Relaxed structures: Fm-3m PaN(110) on P-4m2 CdZnTe2(112) [zincblende (110)]

3 cells of PaN(110) on 1 of CdZnTe2(112), with [1-1-2] along [1-10]; the film is strained by +4.6% and +3.7% in the plane and −5.4% along its normal. The learned potential PET-MAD placed the film on the substrate, for up to three pairs of terminations. DFT then relaxed up to 6 Å on each side of the interface, with the rest of the substrate held and the rest of the film rigid, and the same atoms of each slab alone.

The interface (10 Cd, 21 N, 21 Pa, 20 Te and 10 Zn atoms), relaxed in r2SCAN+rVV10:
82
Lattice="6.2657 0 0 0 8.9427 0 0 0 46.08" pbc="T T F"
Te 1.535 8.486 6.688
Te 1.324 4.248 6.851
Cd 2.679 1.925 7.502
Zn 2.688 6.335 7.54
Zn 0.023 4.149 9.132
Te 4.729 6.304 9.132
Cd 0.087 8.62 9.094
Te 4.747 1.997 9.33
Te 1.564 4.096 11.316
Zn 3.133 1.951 11.431
Cd 3.133 6.423 11.431
Te 1.566 8.753 11.523
Te 4.699 1.897 13.573
Cd 0 4.228 13.666
Zn 0 8.699 13.666
Te 4.699 6.558 13.759
Te 1.566 8.645 15.809
Cd 3.133 2.033 15.901
Zn 3.133 6.504 15.901
Te 1.566 4.362 15.994
Te 4.699 6.45 18.044
Zn 0 4.309 18.137
Cd 0 8.78 18.137
Te 4.699 2.167 18.229
Te 1.566 4.255 20.279
Zn 3.133 2.114 20.372
Cd 3.133 6.585 20.372
Te 1.566 8.915 20.464
Te 4.627 2.032 22.557
Cd 6.244 4.303 22.61
Zn 6.251 8.921 22.562
Te 4.782 6.718 22.669
Zn 3.015 6.81 24.586
Te 1.804 4.451 24.752
Te 1.375 8.832 24.784
Cd 3.231 2.006 25.049
Te 5.223 2.002 27.1
Zn 0.928 4.715 27.196
Te 3.793 7.074 27.205
Cd 0.406 7.435 27.214
Pa 4.207 0.218 29.557
Pa 2.162 6.119 29.618
Pa 0.026 3.186 29.662
N 0.345 7.479 29.828
N 2.422 1.448 29.872
N 4.491 4.487 29.933
Pa 1.121 0.158 31.236
N 5.242 1.657 31.172
N 1.091 4.662 31.191
Pa 5.297 6.137 31.248
N 3.201 7.657 31.155
Pa 3.204 3.144 31.255
Pa 4.269 0.158 32.946
N 2.157 1.657 32.962
Pa 0.09 3.13 32.959
N 4.249 4.65 32.962
Pa 2.18 6.123 32.953
N 0.069 7.628 32.959
Pa 1.138 0.156 34.636
N 5.315 1.646 34.636
Pa 3.227 3.137 34.636
N 1.138 4.627 34.636
Pa 5.315 6.117 34.636
N 3.227 7.608 34.636
N 2.169 1.653 36.205
N 4.257 4.634 36.205
N 0.08 7.615 36.205
Pa 4.272 0.156 36.286
Pa 0.095 3.136 36.286
Pa 2.184 6.117 36.286
Pa 1.145 0.164 38.044
Pa 3.233 3.145 38.044
Pa 5.322 6.126 38.044
N 5.306 1.655 38.056
N 1.129 4.635 38.056
N 3.218 7.616 38.056
N 2.181 1.651 39.377
N 4.269 4.632 39.377
N 0.092 7.613 39.377
Pa 4.282 0.161 39.455
Pa 0.105 3.141 39.455
Pa 2.194 6.122 39.455

The strained slab of Fm-3m PaN(110) alone (21 N and 21 Pa atoms), relaxed in r2SCAN+rVV10:
42
Lattice="6.2657 0 0 0 8.9427 0 0 0 23.04" pbc="T T F"
Pa 4.291 0.193 6.551
Pa 0.113 3.174 6.551
Pa 2.202 6.154 6.551
N 2.514 1.452 6.733
N 4.603 4.433 6.733
N 0.425 7.414 6.733
Pa 1.182 0.163 8.13
N 5.323 1.682 8.057
Pa 3.27 3.144 8.13
N 1.146 4.663 8.057
Pa 5.359 6.125 8.13
N 3.235 7.644 8.056
Pa 4.33 0.151 9.846
Pa 0.153 3.132 9.846
Pa 2.241 6.113 9.846
N 2.225 1.657 9.851
N 4.314 4.638 9.851
N 0.136 7.619 9.851
Pa 1.199 0.152 11.526
N 5.376 1.643 11.526
Pa 3.288 3.133 11.526
N 1.199 4.623 11.526
Pa 5.376 6.114 11.526
N 3.288 7.604 11.526
N 2.23 1.65 13.095
N 4.319 4.631 13.095
N 0.141 7.612 13.095
Pa 4.334 0.152 13.175
Pa 0.157 3.133 13.175
Pa 2.245 6.114 13.175
Pa 1.206 0.161 14.933
N 5.367 1.651 14.945
Pa 3.294 3.141 14.933
N 1.19 4.632 14.945
Pa 5.383 6.122 14.933
N 3.279 7.613 14.945
Pa 4.343 0.157 16.345
N 2.242 1.648 16.266
Pa 0.166 3.138 16.345
N 4.331 4.629 16.266
Pa 2.255 6.119 16.345
N 0.153 7.609 16.266
